Relaxed structures from a DFT study of atomic H adsorbed on Si-terminated tetragonal MoSi2(112) precovered with 1.6 N(CH3)2 per nm²

They can include metastable forms and reference structures, such as a clean host or a free molecule. Learned potentials proposed many of the starting structures, and made any amorphous part.

A slab (C4H13Mo24N2Si60), relaxed in rev-vdW-DF2 with the first 48 atoms held:
103
Lattice="12.8556 0 0 -3.222 9.6417 0 0 0 25" pbc="T T F"
Si 3.178 3.18 6
Si 9.606 3.18 6
Si -0.039 6.394 6
Si 6.389 6.394 6
Si 3.172 9.608 6
Si 9.6 9.608 6
Si 5.609 2.397 6.673
Si 12.036 2.397 6.673
Si 2.392 5.611 6.673
Si 8.82 5.611 6.673
Si -0.825 8.825 6.673
Si 5.603 8.825 6.673
Mo 1.581 1.583 7.321
Mo 8.009 1.583 7.321
Mo 4.793 4.797 7.321
Mo 11.22 4.797 7.321
Mo 1.576 8.011 7.321
Mo 8.004 8.011 7.321
Si 3.982 0.769 7.968
Si 10.41 0.769 7.968
Si 0.765 3.983 7.968
Si 7.193 3.983 7.968
Si 3.977 7.197 7.968
Si 10.404 7.197 7.968
Si 3.196 3.199 8.641
Si 9.624 3.199 8.641
Si -0.02 6.413 8.641
Si 6.407 6.413 8.641
Si 3.191 9.627 8.641
Si 9.619 9.627 8.641
Mo 5.597 2.385 9.289
Mo 12.024 2.385 9.289
Mo 2.38 5.599 9.289
Mo 8.808 5.599 9.289
Mo -0.836 8.813 9.289
Mo 5.591 8.813 9.289
Si 1.57 1.571 9.937
Si 7.997 1.571 9.937
Si 4.781 4.785 9.937
Si 11.209 4.785 9.937
Si 1.564 7.999 9.937
Si 7.992 7.999 9.937
Si 4 0.787 10.609
Si 10.428 0.787 10.609
Si 0.784 4.001 10.609
Si 7.212 4.001 10.609
Si 3.995 7.215 10.609
Si 10.423 7.215 10.609
Mo 6.41 6.403 11.248
Mo 3.193 3.194 11.262
Mo 9.613 3.195 11.252
Mo -0.02 6.404 11.259
Mo 3.182 9.628 11.256
Mo 9.616 9.621 11.253
Si 5.608 2.407 11.84
Si 12.042 2.402 11.841
Si -0.822 8.834 11.839
Si 2.394 5.618 11.864
Si 8.825 5.614 11.854
Si 5.609 8.83 11.859
Si 1.581 1.58 12.737
Si 8.024 1.558 12.743
Si 4.787 4.8 12.747
Si 1.587 8 12.74
Si 11.207 4.794 12.764
Si 8.003 7.995 12.776
Mo 10.445 0.795 13.15
Mo 4.012 7.227 13.132
Mo 4.019 0.809 13.174
Mo 0.797 4.014 13.156
Mo 7.234 4.022 13.177
Mo 10.44 7.222 13.152
Si 9.608 3.178 13.842
Si 6.386 6.376 13.827
Si 9.61 9.6 13.849
Si 3.181 3.185 13.853
Si 0.003 6.357 13.855
Si 3.206 9.547 13.857
Si 5.803 2.312 14.287
Si -0.777 2.432 14.298
Si -0.714 8.783 14.289
Si 2.546 5.563 14.475
Si 8.901 5.663 14.493
Si 5.785 8.772 14.486
H 2.468 5.548 15.986
N 8.845 5.682 16.223
N 5.743 8.77 16.219
H 10.215 0.811 16.388
H 7.445 4.115 16.366
H 4.511 7.067 16.35
H 10.219 7.267 16.378
C 9.588 0.167 17.021
C 7.997 4.809 17.015
C 9.595 6.635 17.024
C 4.907 7.867 16.99
H 4.046 8.399 17.442
H 8.829 0.801 17.519
H 7.261 5.396 17.598
H 8.911 7.291 17.598
H 8.6 4.216 17.73
H 10.252 6.115 17.746
H 5.489 7.406 17.81
H 7.004 9.363 17.808

A slab (C4H13Mo24N2Si60), relaxed in rev-vdW-DF2 with the first 48 atoms held:
103
Lattice="12.8556 0 0 -3.222 9.6417 0 0 0 25" pbc="T T F"
Si 3.178 3.18 6
Si 9.606 3.18 6
Si -0.039 6.394 6
Si 6.389 6.394 6
Si 3.172 9.608 6
Si 9.6 9.608 6
Si 5.609 2.397 6.673
Si 12.036 2.397 6.673
Si 2.392 5.611 6.673
Si 8.82 5.611 6.673
Si -0.825 8.825 6.673
Si 5.603 8.825 6.673
Mo 1.581 1.583 7.321
Mo 8.009 1.583 7.321
Mo 4.793 4.797 7.321
Mo 11.22 4.797 7.321
Mo 1.576 8.011 7.321
Mo 8.004 8.011 7.321
Si 3.982 0.769 7.968
Si 10.41 0.769 7.968
Si 0.765 3.983 7.968
Si 7.193 3.983 7.968
Si 3.977 7.197 7.968
Si 10.404 7.197 7.968
Si 3.196 3.199 8.641
Si 9.624 3.199 8.641
Si -0.02 6.413 8.641
Si 6.407 6.413 8.641
Si 3.191 9.627 8.641
Si 9.619 9.627 8.641
Mo 5.597 2.385 9.289
Mo 12.024 2.385 9.289
Mo 2.38 5.599 9.289
Mo 8.808 5.599 9.289
Mo -0.836 8.813 9.289
Mo 5.591 8.813 9.289
Si 1.57 1.571 9.937
Si 7.997 1.571 9.937
Si 4.781 4.785 9.937
Si 11.209 4.785 9.937
Si 1.564 7.999 9.937
Si 7.992 7.999 9.937
Si 4 0.787 10.609
Si 10.428 0.787 10.609
Si 0.784 4.001 10.609
Si 7.212 4.001 10.609
Si 3.995 7.215 10.609
Si 10.423 7.215 10.609
Mo 9.612 9.617 11.25
Mo 3.196 3.196 11.259
Mo 9.616 3.192 11.258
Mo -0.03 6.414 11.258
Mo 6.409 6.405 11.253
Mo 3.189 9.624 11.252
Si 5.613 2.402 11.839
Si 8.814 5.627 11.843
Si 5.608 8.833 11.844
Si 12.042 2.399 11.858
Si 2.397 5.616 11.858
Si -0.814 8.826 11.855
Si 8.005 1.578 12.724
Si 11.235 4.773 12.736
Si 8.008 8 12.738
Si 1.577 1.567 12.778
Si 4.779 4.81 12.757
Si 1.571 8.003 12.78
Mo 0.79 4.001 13.126
Mo 4.007 7.23 13.138
Mo 4.012 0.798 13.157
Mo 10.453 0.809 13.169
Mo 7.228 4.02 13.17
Mo -2.401 7.238 13.179
Si -0.029 6.365 13.849
Si 9.607 9.601 13.824
Si 9.634 3.127 13.855
Si 3.144 3.213 13.856
Si 6.404 6.378 13.854
Si 3.185 9.598 13.85
Si 5.635 2.424 14.286
Si 9.061 5.498 14.292
Si 5.695 8.808 14.3
Si -0.621 2.375 14.503
Si 2.377 5.696 14.457
Si -0.78 8.918 14.497
H 2.383 5.675 15.971
N -0.663 2.356 16.233
N -0.806 8.904 16.228
H 10.887 0.71 16.379
H 3.886 0.758 16.39
H 0.655 3.99 16.381
H -2.297 7.424 16.365
C 3.271 0.116 17.035
C 11.382 1.448 17.025
C 0.055 3.337 17.029
C -1.65 8.026 17.018
H 10.598 1.997 17.583
H -0.645 3.969 17.609
H -1.039 7.337 17.633
H 2.665 0.765 17.697
H 0.735 2.838 17.747
H -2.293 8.612 17.702
H 0.722 9.155 17.674
H 12.007 0.909 17.762

A slab (C4H13Mo24N2Si60), relaxed in rev-vdW-DF2 with the first 48 atoms held:
103
Lattice="12.8556 0 0 -3.222 9.6417 0 0 0 25" pbc="T T F"
Si 3.178 3.18 6
Si 9.606 3.18 6
Si -0.039 6.394 6
Si 6.389 6.394 6
Si 3.172 9.608 6
Si 9.6 9.608 6
Si 5.609 2.397 6.673
Si 12.036 2.397 6.673
Si 2.392 5.611 6.673
Si 8.82 5.611 6.673
Si -0.825 8.825 6.673
Si 5.603 8.825 6.673
Mo 1.581 1.583 7.321
Mo 8.009 1.583 7.321
Mo 4.793 4.797 7.321
Mo 11.22 4.797 7.321
Mo 1.576 8.011 7.321
Mo 8.004 8.011 7.321
Si 3.982 0.769 7.968
Si 10.41 0.769 7.968
Si 0.765 3.983 7.968
Si 7.193 3.983 7.968
Si 3.977 7.197 7.968
Si 10.404 7.197 7.968
Si 3.196 3.199 8.641
Si 9.624 3.199 8.641
Si -0.02 6.413 8.641
Si 6.407 6.413 8.641
Si 3.191 9.627 8.641
Si 9.619 9.627 8.641
Mo 5.597 2.385 9.289
Mo 12.024 2.385 9.289
Mo 2.38 5.599 9.289
Mo 8.808 5.599 9.289
Mo -0.836 8.813 9.289
Mo 5.591 8.813 9.289
Si 1.57 1.571 9.937
Si 7.997 1.571 9.937
Si 4.781 4.785 9.937
Si 11.209 4.785 9.937
Si 1.564 7.999 9.937
Si 7.992 7.999 9.937
Si 4 0.787 10.609
Si 10.428 0.787 10.609
Si 0.784 4.001 10.609
Si 7.212 4.001 10.609
Si 3.995 7.215 10.609
Si 10.423 7.215 10.609
Mo 6.41 6.403 11.248
Mo 3.193 3.194 11.262
Mo 9.612 3.195 11.251
Mo -0.02 6.404 11.259
Mo 3.182 9.628 11.256
Mo 9.616 9.621 11.253
Si 5.608 2.407 11.84
Si 12.042 2.402 11.841
Si -0.822 8.834 11.839
Si 2.394 5.618 11.864
Si 8.825 5.614 11.854
Si 5.609 8.83 11.859
Si 1.58 1.58 12.737
Si 8.023 1.559 12.743
Si 4.787 4.8 12.747
Si 1.587 8 12.74
Si 11.206 4.794 12.764
Si 8.003 7.995 12.776
Mo 10.445 0.795 13.15
Mo 4.012 7.227 13.132
Mo 4.019 0.81 13.174
Mo 0.797 4.014 13.156
Mo 7.234 4.023 13.177
Mo 10.439 7.222 13.152
Si 9.607 3.178 13.842
Si 6.385 6.377 13.827
Si 9.61 9.6 13.849
Si 3.181 3.185 13.853
Si 0.003 6.357 13.855
Si 3.206 9.547 13.857
Si 5.803 2.312 14.287
Si -0.778 2.432 14.298
Si -0.714 8.783 14.289
Si 2.547 5.563 14.475
Si 8.899 5.664 14.493
Si 5.783 8.774 14.485
H 2.468 5.548 15.986
N 8.844 5.682 16.223
N 5.738 8.774 16.218
H 4.502 7.073 16.348
H 10.209 0.815 16.389
H 7.431 4.127 16.364
H 10.227 7.259 16.379
C 9.582 0.171 17.02
C 7.991 4.812 17.014
C 9.601 6.628 17.025
C 4.9 7.872 16.989
H 4.041 8.406 17.441
H 8.821 0.804 17.518
H 7.263 5.403 17.603
H 8.924 7.286 17.603
H 8.592 4.211 17.723
H 10.258 6.101 17.742
H 5.481 7.409 17.809
H 6.997 9.368 17.809

A slab (C4H13Mo24N2Si60), relaxed in rev-vdW-DF2 with the first 48 atoms held:
103
Lattice="12.8556 0 0 -3.222 9.6417 0 0 0 25" pbc="T T F"
Si 3.178 3.18 6
Si 9.606 3.18 6
Si -0.039 6.394 6
Si 6.389 6.394 6
Si 3.172 9.608 6
Si 9.6 9.608 6
Si 5.609 2.397 6.673
Si 12.036 2.397 6.673
Si 2.392 5.611 6.673
Si 8.82 5.611 6.673
Si -0.825 8.825 6.673
Si 5.603 8.825 6.673
Mo 1.581 1.583 7.321
Mo 8.009 1.583 7.321
Mo 4.793 4.797 7.321
Mo 11.22 4.797 7.321
Mo 1.576 8.011 7.321
Mo 8.004 8.011 7.321
Si 3.982 0.769 7.968
Si 10.41 0.769 7.968
Si 0.765 3.983 7.968
Si 7.193 3.983 7.968
Si 3.977 7.197 7.968
Si 10.404 7.197 7.968
Si 3.196 3.199 8.641
Si 9.624 3.199 8.641
Si -0.02 6.413 8.641
Si 6.407 6.413 8.641
Si 3.191 9.627 8.641
Si 9.619 9.627 8.641
Mo 5.597 2.385 9.289
Mo 12.024 2.385 9.289
Mo 2.38 5.599 9.289
Mo 8.808 5.599 9.289
Mo -0.836 8.813 9.289
Mo 5.591 8.813 9.289
Si 1.57 1.571 9.937
Si 7.997 1.571 9.937
Si 4.781 4.785 9.937
Si 11.209 4.785 9.937
Si 1.564 7.999 9.937
Si 7.992 7.999 9.937
Si 4 0.787 10.609
Si 10.428 0.787 10.609
Si 0.784 4.001 10.609
Si 7.212 4.001 10.609
Si 3.995 7.215 10.609
Si 10.423 7.215 10.609
Mo 6.41 6.403 11.248
Mo 3.194 3.194 11.262
Mo 9.613 3.195 11.251
Mo -0.02 6.404 11.259
Mo 3.182 9.628 11.256
Mo 9.617 9.621 11.253
Si 5.608 2.407 11.84
Si 12.042 2.402 11.841
Si -0.822 8.834 11.839
Si 2.394 5.618 11.864
Si 8.824 5.614 11.854
Si 5.609 8.829 11.859
Si 1.581 1.579 12.737
Si 8.024 1.558 12.743
Si 4.787 4.8 12.747
Si 1.588 7.999 12.74
Si 11.207 4.793 12.763
Si 8.003 7.995 12.776
Mo 10.445 0.795 13.15
Mo 4.013 7.227 13.132
Mo 4.019 0.809 13.174
Mo 0.797 4.013 13.156
Mo 7.234 4.022 13.177
Mo 10.44 7.221 13.152
Si 9.61 3.177 13.841
Si 6.387 6.374 13.828
Si 9.611 9.598 13.848
Si 3.182 3.185 13.853
Si 0.004 6.357 13.855
Si 3.207 9.546 13.858
Si 5.804 2.311 14.287
Si -0.772 2.428 14.298
Si -0.711 8.781 14.289
Si 2.548 5.562 14.475
Si 8.909 5.655 14.493
Si 5.789 8.768 14.486
H 2.47 5.546 15.986
N 8.855 5.673 16.223
N 5.751 8.764 16.219
H 10.21 0.814 16.388
H 7.491 4.075 16.368
H 4.534 7.049 16.353
H 10.196 7.287 16.375
C 9.591 0.163 17.021
C 8.023 4.786 17.016
C 9.583 6.645 17.022
C 4.925 7.853 16.992
H 4.061 8.377 17.447
H 8.828 0.791 17.523
H 7.269 5.359 17.591
H 8.884 7.289 17.591
H 8.636 4.213 17.738
H 10.248 6.141 17.748
H 5.514 7.396 17.81
H 7.012 9.364 17.806

A slab (C4H13Mo24N2Si60), relaxed in rev-vdW-DF2 with the first 48 atoms held:
103
Lattice="12.8556 0 0 -3.222 9.6417 0 0 0 25" pbc="T T F"
Si 3.178 3.18 6
Si 9.606 3.18 6
Si -0.039 6.394 6
Si 6.389 6.394 6
Si 3.172 9.608 6
Si 9.6 9.608 6
Si 5.609 2.397 6.673
Si 12.036 2.397 6.673
Si 2.392 5.611 6.673
Si 8.82 5.611 6.673
Si -0.825 8.825 6.673
Si 5.603 8.825 6.673
Mo 1.581 1.583 7.321
Mo 8.009 1.583 7.321
Mo 4.793 4.797 7.321
Mo 11.22 4.797 7.321
Mo 1.576 8.011 7.321
Mo 8.004 8.011 7.321
Si 3.982 0.769 7.968
Si 10.41 0.769 7.968
Si 0.765 3.983 7.968
Si 7.193 3.983 7.968
Si 3.977 7.197 7.968
Si 10.404 7.197 7.968
Si 3.196 3.199 8.641
Si 9.624 3.199 8.641
Si -0.02 6.413 8.641
Si 6.407 6.413 8.641
Si 3.191 9.627 8.641
Si 9.619 9.627 8.641
Mo 5.597 2.385 9.289
Mo 12.024 2.385 9.289
Mo 2.38 5.599 9.289
Mo 8.808 5.599 9.289
Mo -0.836 8.813 9.289
Mo 5.591 8.813 9.289
Si 1.57 1.571 9.937
Si 7.997 1.571 9.937
Si 4.781 4.785 9.937
Si 11.209 4.785 9.937
Si 1.564 7.999 9.937
Si 7.992 7.999 9.937
Si 4 0.787 10.609
Si 10.428 0.787 10.609
Si 0.784 4.001 10.609
Si 7.212 4.001 10.609
Si 3.995 7.215 10.609
Si 10.423 7.215 10.609
Mo 9.612 9.617 11.25
Mo 3.196 3.196 11.259
Mo 9.616 3.192 11.258
Mo -0.03 6.414 11.257
Mo 6.409 6.405 11.253
Mo 3.189 9.625 11.252
Si 5.613 2.402 11.839
Si 8.814 5.626 11.843
Si 5.608 8.833 11.844
Si 12.042 2.399 11.858
Si 2.397 5.616 11.858
Si -0.813 8.826 11.855
Si 8.005 1.578 12.725
Si 11.235 4.774 12.736
Si 8.008 8.001 12.738
Si 1.576 1.568 12.778
Si 4.778 4.81 12.758
Si 1.57 8.003 12.782
Mo 0.79 4.001 13.126
Mo 4.006 7.23 13.138
Mo 4.012 0.799 13.157
Mo 10.453 0.809 13.169
Mo 7.228 4.02 13.171
Mo -2.401 7.238 13.178
Si -0.031 6.366 13.849
Si 3.184 9.599 13.85
Si 9.605 9.602 13.824
Si 9.633 3.128 13.855
Si 3.143 3.215 13.856
Si 6.404 6.378 13.854
Si 5.634 2.425 14.286
Si 9.061 5.499 14.293
Si 5.695 8.808 14.3
Si -0.628 2.382 14.503
Si 2.373 5.7 14.457
Si -0.788 8.926 14.497
H 2.38 5.679 15.97
N -0.667 2.36 16.233
N -0.808 8.906 16.228
H 3.92 0.722 16.39
H 10.85 0.742 16.378
H 0.684 3.968 16.379
H -2.339 7.466 16.365
C 3.305 0.08 17.035
C 11.375 1.457 17.026
C 0.084 3.316 17.03
C -1.659 8.032 17.016
H 10.617 2.014 17.61
H -0.595 3.953 17.631
H -1.054 7.309 17.598
H 0.756 9.09 17.645
H 2.728 0.726 17.724
H 12.002 0.89 17.74
H 0.767 2.796 17.728
H -2.265 8.618 17.732

A slab (C4H12Mo24N2Si60), relaxed in rev-vdW-DF2 with the first 48 atoms held:
102
Lattice="12.8556 0 0 -3.222 9.6417 0 0 0 25" pbc="T T F"
Si 3.178 3.18 6
Si 9.606 3.18 6
Si -0.039 6.394 6
Si 6.389 6.394 6
Si 3.172 9.608 6
Si 9.6 9.608 6
Si 5.609 2.397 6.673
Si 12.036 2.397 6.673
Si 2.392 5.611 6.673
Si 8.82 5.611 6.673
Si -0.825 8.825 6.673
Si 5.603 8.825 6.673
Mo 1.581 1.583 7.321
Mo 8.009 1.583 7.321
Mo 4.793 4.797 7.321
Mo 11.22 4.797 7.321
Mo 1.576 8.011 7.321
Mo 8.004 8.011 7.321
Si 3.982 0.769 7.968
Si 10.41 0.769 7.968
Si 0.765 3.983 7.968
Si 7.193 3.983 7.968
Si 3.977 7.197 7.968
Si 10.404 7.197 7.968
Si 3.196 3.199 8.641
Si 9.624 3.199 8.641
Si -0.02 6.413 8.641
Si 6.407 6.413 8.641
Si 3.191 9.627 8.641
Si 9.619 9.627 8.641
Mo 5.597 2.385 9.289
Mo 12.024 2.385 9.289
Mo 2.38 5.599 9.289
Mo 8.808 5.599 9.289
Mo -0.836 8.813 9.289
Mo 5.591 8.813 9.289
Si 1.57 1.571 9.937
Si 7.997 1.571 9.937
Si 4.781 4.785 9.937
Si 11.209 4.785 9.937
Si 1.564 7.999 9.937
Si 7.992 7.999 9.937
Si 4 0.787 10.609
Si 10.428 0.787 10.609
Si 0.784 4.001 10.609
Si 7.212 4.001 10.609
Si 3.995 7.215 10.609
Si 10.423 7.215 10.609
Mo 3.193 3.193 11.253
Mo 9.618 3.192 11.258
Mo -0.032 6.409 11.252
Mo 6.403 6.407 11.26
Mo 3.19 9.616 11.255
Mo 9.61 9.618 11.252
Si 5.611 2.406 11.841
Si 2.398 5.619 11.839
Si 8.819 5.622 11.843
Si 5.598 8.837 11.844
Si 12.044 2.401 11.857
Si -0.817 8.83 11.851
Si 8.01 1.572 12.733
Si 4.791 4.79 12.735
Si 11.24 4.773 12.743
Si 8.015 7.998 12.725
Si 1.58 1.565 12.786
Si 1.562 8.005 12.77
Mo 4.016 0.796 13.148
Mo 10.453 0.81 13.171
Mo 0.802 4.01 13.152
Mo 7.234 4.021 13.167
Mo -2.406 7.24 13.175
Mo 4.016 7.234 13.17
Si -0.029 6.393 13.843
Si 9.621 9.591 13.831
Si 9.641 3.13 13.855
Si 3.198 3.164 13.852
Si 6.425 6.357 13.858
Si 3.196 9.585 13.855
Si 5.734 2.348 14.297
Si 9.07 5.495 14.297
Si 2.456 5.614 14.296
Si 5.819 8.735 14.302
Si -0.597 2.333 14.496
Si -0.717 8.86 14.494
N -0.652 2.351 16.227
N -0.769 8.878 16.224
H 10.98 0.643 16.385
H 3.782 0.86 16.375
H 0.566 4.059 16.376
H -2.121 7.27 16.372
C 3.17 0.216 17.022
C 11.409 1.429 17.021
C -0.024 3.394 17.02
C -1.597 7.988 17.018
H 10.575 1.954 17.527
H -0.783 4.004 17.549
H 2.465 0.859 17.585
H -2.358 8.558 17.587
H -0.983 7.425 17.746
H 12.032 0.952 17.801
H 0.649 2.956 17.782
H 0.613 9.361 17.753
